Relaxed structures: Fm-3m Cu(100) on P4/nmm LaSF(001)

5 cells of Cu(100) on 2 of LaSF(001), with [031] along [110]; the film is strained by +1.2% and +1.2% in the plane and −1.7% along its normal. The learned potential PET-MAD placed the film on the substrate, for up to three pairs of terminations. DFT then relaxed up to 6 Å on each side of the interface, with the rest of the substrate held and the rest of the film rigid, and the same atoms of each slab alone.

The interface (35 Cu, 12 F, 12 La and 12 S atoms), relaxed in r2SCAN+rVV10:
71
Lattice="4.0386 4.0386 0 -4.0386 4.0386 0 0 0 44.8" pbc="T T F"
S -2.017 4.04 6.806
S 2.022 4.04 6.806
La 0.004 2.014 7.701
La 0.004 6.053 7.701
F -4.033 4.034 9.318
F 0.006 4.034 9.318
F -2.017 6.054 9.316
F 2.022 6.054 9.316
La -2.017 4.037 10.922
La 2.022 4.037 10.922
S 0 2.019 11.746
S 0 6.058 11.746
S -2.019 4.039 13.851
S 2.019 4.039 13.851
La 0 2.019 14.673
La 0 6.058 14.673
F 0 0 16.265
F -2.019 2.019 16.265
F 2.019 2.019 16.265
F 0 4.039 16.265
La -2.019 4.039 17.856
La 2.019 4.039 17.856
S 0 2.019 18.678
S 0 6.058 18.678
S -2.019 4.039 20.784
S 2.019 4.039 20.784
La 0 2.019 21.562
La 0.001 6.058 21.562
F -2.002 2.014 23.212
F 2.004 2.022 23.212
F 0.006 4.054 23.212
F -0.002 8.06 23.212
La -2.017 4.037 24.723
La 2.022 4.037 24.781
S 0.003 2.018 25.647
S 0.003 6.057 25.647
Cu 1.235 1.636 27.62
Cu -1.226 2.402 27.621
Cu -0.378 4.827 27.62
Cu 0.388 7.288 27.62
Cu 2.024 4.038 27.852
Cu -2.015 4.038 29.319
Cu -0.367 0.812 29.43
Cu 0.376 3.225 29.43
Cu 1.211 5.686 29.43
Cu -1.202 6.429 29.43
Cu 1.226 1.612 31.167
Cu -1.216 2.426 31.167
Cu 2.024 4.038 31.177
Cu -0.402 4.837 31.167
Cu 0.412 7.278 31.167
Cu -0.399 0.807 32.927
Cu 0.409 3.231 32.927
Cu -2.014 4.038 32.927
Cu 1.216 5.654 32.927
Cu -1.207 6.461 32.927
Cu 1.216 1.615 34.648
Cu -1.207 2.423 34.648
Cu 2.024 4.038 34.648
Cu -0.399 4.846 34.648
Cu 0.409 7.269 34.648
Cu -0.401 0.805 36.399
Cu 0.407 3.228 36.399
Cu -2.016 4.036 36.399
Cu 1.215 5.652 36.399
Cu -1.208 6.459 36.399
Cu 1.215 1.612 38.087
Cu -1.208 2.42 38.087
Cu 2.023 4.035 38.087
Cu -0.4 4.843 38.087
Cu 0.408 7.266 38.087

The slab of P4/nmm LaSF(001) alone (12 F, 12 La and 12 S atoms), relaxed in r2SCAN+rVV10:
36
Lattice="4.0386 4.0386 0 -4.0386 4.0386 0 0 0 32" pbc="T T F"
S -2.017 4.04 6.544
S 2.022 4.04 6.544
La 0.004 2.014 7.439
La 0.004 6.053 7.439
F -4.033 4.034 9.056
F 0.006 4.034 9.056
F -2.017 6.054 9.054
F 2.022 6.054 9.054
La -2.017 4.037 10.661
La 2.022 4.037 10.661
S 0 2.019 11.484
S 0 6.058 11.484
S -2.019 4.039 13.589
S 2.019 4.039 13.589
La 0 2.019 14.412
La 0 6.058 14.412
F 0 0 16.003
F -2.019 2.019 16.003
F 2.019 2.019 16.003
F 0 4.039 16.003
La -2.019 4.039 17.594
La 2.019 4.039 17.594
S 0 2.019 18.416
S 0 6.058 18.416
S -2.019 4.039 20.522
S 2.019 4.039 20.522
La 0 2.019 21.349
La 0 6.058 21.349
F 0 0 22.94
F -2.019 2.019 22.94
F 0 4.038 22.94
F -2.019 6.057 22.94
La -2.019 4.038 24.532
La 2.02 4.038 24.532
S 0 2.019 25.433
S 0 6.058 25.433

The strained slab of Fm-3m Cu(100) alone (35 Cu atoms), relaxed in r2SCAN+rVV10:
35
Lattice="4.0386 4.0386 0 -4.0386 4.0386 0 0 0 24" pbc="T T F"
Cu 1.218 1.615 6.809
Cu -1.206 2.422 6.809
Cu 2.025 4.038 6.81
Cu -0.398 4.845 6.809
Cu 0.409 7.269 6.809
Cu -0.398 0.807 8.505
Cu 0.409 3.23 8.505
Cu -2.014 4.038 8.505
Cu 1.217 5.654 8.505
Cu -1.206 6.461 8.505
Cu 1.218 1.615 10.256
Cu -1.206 2.423 10.256
Cu 2.025 4.038 10.255
Cu -0.398 4.846 10.256
Cu 0.41 7.269 10.256
Cu -0.398 0.808 12.001
Cu 0.41 3.231 12.001
Cu -2.013 4.038 12.001
Cu 1.218 5.654 12.001
Cu -1.206 6.462 12.001
Cu 1.218 1.615 13.722
Cu -1.206 2.423 13.722
Cu 2.025 4.039 13.722
Cu -0.398 4.846 13.722
Cu 0.41 7.27 13.722
Cu -0.4 0.805 15.473
Cu 0.408 3.229 15.473
Cu -2.015 4.036 15.473
Cu 1.216 5.652 15.473
Cu -1.207 6.46 15.473
Cu 1.217 1.612 17.16
Cu -1.207 2.42 17.16
Cu 2.024 4.035 17.16
Cu -0.399 4.843 17.16
Cu 0.409 7.266 17.16
